Relaxed surfaces of LaFeSi (P4/nmm)

Miller indices refer to the conventional cell with roughly a = 4.1 Å, c = 7.3 Å. A slab's termination, or an adsorbate's site, needn't be the most stable one. Unless it was free, the lattice is the bulk crystal's, which may come from another functional.

A (001) slab with H added as an adsorbate (Fe4HLa4Si4), relaxed in RPBE with the first 8 atoms held:
13
Lattice="5.8227 0 0 0 5.8227 0 0 0 20.1182" pbc="T T F"
La 2.911 1.456 6.608
La 0 4.367 6.608
Si 0 1.456 7.69
Si 2.911 4.367 7.69
Fe 1.456 0 8.809
Fe 4.367 0 8.809
Fe 1.456 2.911 8.809
Fe 4.367 2.911 8.809
Si 0 4.367 9.838
Si 2.911 1.456 9.947
La 0 1.454 11.02
La 2.911 4.368 11.02
H 0 4.371 11.564

A (001) slab with H added as an adsorbate (Fe4HLa4Si4), relaxed in RPBE with the first 8 atoms held:
13
Lattice="5.8227 0 0 0 5.8227 0 0 0 20.1182" pbc="T T F"
La 2.911 1.456 6.608
La 0 4.367 6.608
Si 0 1.456 7.69
Si 2.911 4.367 7.69
Fe 1.456 0 8.809
Fe 4.367 0 8.809
Fe 1.456 2.911 8.809
Fe 4.367 2.911 8.809
Si 2.894 1.473 9.891
Si 0.018 4.349 9.891
La 5.737 1.369 11.126
La 2.997 4.452 11.125
H 4.367 0 12.511

A (001) slab with NH2 added as an adsorbate (Fe4H2La4NSi4), relaxed in RPBE with the first 8 atoms held:
15
Lattice="5.8227 0 0 0 5.8227 0 0 0 20.1182" pbc="T T F"
La 2.911 1.456 6.608
La 0 4.367 6.608
Si 0 1.456 7.69
Si 2.911 4.367 7.69
Fe 1.456 0 8.809
Fe 4.367 0 8.809
Fe 1.456 2.911 8.809
Fe 4.367 2.911 8.809
Si 2.888 1.432 9.891
Si 0.024 4.391 9.891
La 5.722 1.557 11.153
La 3.013 4.266 11.153
N 4.371 2.915 12.946
H 3.798 2.342 13.578
H 4.947 3.492 13.571

A (001) slab with NH2 added as an adsorbate (Fe4H2La4NSi4), relaxed in RPBE with the first 8 atoms held:
15
Lattice="5.8227 0 0 0 5.8227 0 0 0 20.1182" pbc="T T F"
La 2.911 1.456 6.608
La 0 4.367 6.608
Si 0 1.456 7.69
Si 2.911 4.367 7.69
Fe 1.456 0 8.809
Fe 4.367 0 8.809
Fe 1.456 2.911 8.809
Fe 4.367 2.911 8.809
Si 2.911 1.431 9.92
Si 0 4.39 9.853
La 2.911 4.284 11.063
La 0 1.573 11.207
N 0 3.076 13.109
H 0 4.099 13.166
H 0 2.764 14.09
